Relaxed surfaces of AsSb3S4Br3Cl (P1)

Miller indices refer to the conventional cell with roughly a = 8.5 Å, b = 4.0 Å, c = 9.9 Å, alpha = 90.3°, beta = 90.3°, gamma = 91.0°. A slab's termination, or an adsorbate's site, needn't be the most stable one. Unless it was free, the lattice is the bulk crystal's, which may come from another functional.

A (100) slab (2 As, 6 Br, 2 Cl, 8 S and 6 Sb atoms), relaxed in r2SCAN with the first 10 atoms held:
24
Lattice="4.1079 0 0 0.0656 9.8771 0 0 0 29.6546" pbc="T T F"
Sb 4.001 3.566 11.749
Br 0.254 8.068 12.517
Br 2.295 1.758 12.826
Sb 1.954 6.202 13.581
S 0.125 4.477 14.033
S 2.12 9.537 15.621
As 3.586 1.247 16.181
Br 0.163 6.75 16.733
Cl 2.265 2.925 17.032
Sb 1.767 8.58 17.873
S 2.303 9.612 7.107
As 3.752 1.282 7.782
Br 0.289 6.786 8.164
Cl 2.431 2.961 8.652
Sb 1.903 8.525 9.299
S 0.067 0.421 9.829
S 2.187 5.315 11.296
S 3.998 0.448 18.29
S 1.983 5.233 19.754
Sb 3.758 3.446 20.255
Br 4.16 8.021 21.016
Br 2.069 1.686 21.328
Sb 1.73 6.119 22.005
S 4.027 4.411 22.529

A (100) slab (2 As, 6 Br, 2 Cl, 8 S and 6 Sb atoms), relaxed in r2SCAN with the first 10 atoms held:
24
Lattice="4.1079 0 0 0.0656 9.8771 0 0 0 29.7557" pbc="T T F"
As 3.747 1.247 12.029
Br 0.323 6.75 12.582
Cl 2.425 2.925 12.88
Sb 1.928 8.58 13.721
S 0.051 0.447 14.134
S 2.187 5.311 15.621
Sb 4.001 3.566 16.078
Br 0.254 8.068 16.846
Br 2.295 1.758 17.156
Sb 1.954 6.202 17.911
S 2.386 5.28 7.126
Sb 0.061 3.55 7.655
Br 0.431 8.027 8.365
Br 2.522 1.689 8.686
Sb 2.103 6.238 9.389
S 0.338 4.455 9.897
S 2.279 9.536 11.475
S 0.123 4.48 18.366
S 2.103 9.534 19.912
As 3.533 1.313 20.454
Cl 2.203 2.949 21.22
Br 0.144 6.759 21.167
Sb 1.703 8.681 22.154
S 3.972 0.557 22.587

A (101) slab (2 As, 6 Br, 2 Cl, 8 S and 6 Sb atoms), relaxed in r2SCAN with the first 10 atoms held:
24
Lattice="4.1079 0 0 -0.0947 13.019 0 0 0 25.0604" pbc="T T F"
S 0.116 8.684 10.047
S 0.285 1.477 10.63
Sb 1.928 7.092 10.871
Br 0.323 4.961 11.198
Br 2.361 11.647 11.486
Br 0.254 8.74 13.575
Cl 2.425 2.254 13.916
As 3.747 0.427 14.364
S 2.187 5.85 14.442
S 2.12 11.877 14.973
Br 0.382 3.217 7.166
Cl 2.488 9.719 7.475
As 3.815 7.919 7.948
S 2.322 0.326 7.981
S 2.297 6.34 8.542
Sb 2.068 2.512 9.111
Sb -0.052 12.356 9.465
Sb 1.937 8.005 15.591
Sb 3.985 4.826 15.95
S 0.063 1.213 16.479
S 0.122 7.009 17.079
Sb 1.767 12.634 17.27
Br 0.174 10.53 17.69
Br 2.284 4.136 17.919

A (10-1) slab (2 As, 6 Br, 2 Cl, 8 S and 6 Sb atoms), relaxed in r2SCAN with the first 10 atoms held:
24
Lattice="4.1079 0 0 0.2259 13.0189 0 0 0 24.8841" pbc="T T F"
S 0.351 12.809 10.045
S 4.224 6.981 10.647
Sb 1.954 1.393 10.827
Br 0.254 3.503 11.235
Cl 2.491 9.678 11.309
Br 0.389 12.774 13.575
Br 2.361 6.007 13.793
Sb 4.067 8.08 14.153
S 2.12 2.595 14.547
S 2.253 9.702 14.944
Br 0.281 5.301 7.144
Br 2.539 11.571 7.292
Sb 3.996 0.598 7.743
S 2.28 8.132 8.095
S 2.195 2.224 8.518
Sb 1.9 5.925 9.141
As 3.812 8.939 9.566
Sb 1.736 0.438 15.651
As 3.637 3.448 16.029
S 0.196 7.272 16.483
S 4.045 1.472 17.121
Sb 2.027 8.88 17.232
Cl 2.303 4.195 17.69
Br 0.328 10.966 17.716

A (20-1) slab (3 As, 9 Br, 3 Cl, 12 S and 9 Sb atoms), relaxed in r2SCAN with the first 17 atoms held:
36
Lattice="4.1079 0 0 0.2915 21.498 0 0 0 26.7546" pbc="T T F"
Br 0.389 15.375 11.037
S 2.346 18.375 11.115
S 0.125 1.93 11.556
Br 0.254 5.828 11.579
Sb 1.954 3.693 11.821
As 3.878 19.613 12.255
Sb 1.993 16.607 12.806
Sb 4.067 11.069 12.994
Br 2.361 8.984 13.271
S 2.253 12.854 13.263
Cl 2.556 20.819 13.699
S 4.29 18.047 13.874
Br 0.163 2.953 14.934
S 2.12 5.953 15.012
S 0.191 11.006 15.452
Br 0.32 14.904 15.476
Sb 2.019 12.769 15.718
Br 0.279 6.405 7.087
S 2.289 9.409 7.243
As 3.803 10.565 8.472
Sb 1.894 7.548 8.832
Sb 3.996 2.005 9.118
Br 2.602 21.418 9.309
S 2.194 3.793 9.365
Cl 2.484 11.755 9.935
S 4.227 8.96 10.011
As 3.637 7.212 16.168
Sb 1.739 4.223 16.711
Sb 4.061 20.021 16.861
S 1.993 0.364 17.104
Br 2.367 17.987 17.161
Cl 2.303 8.421 17.531
S 4.045 5.651 17.8
S 4.324 20.018 19.334
Br 0.058 2.435 19.36
Sb 1.744 0.292 19.522
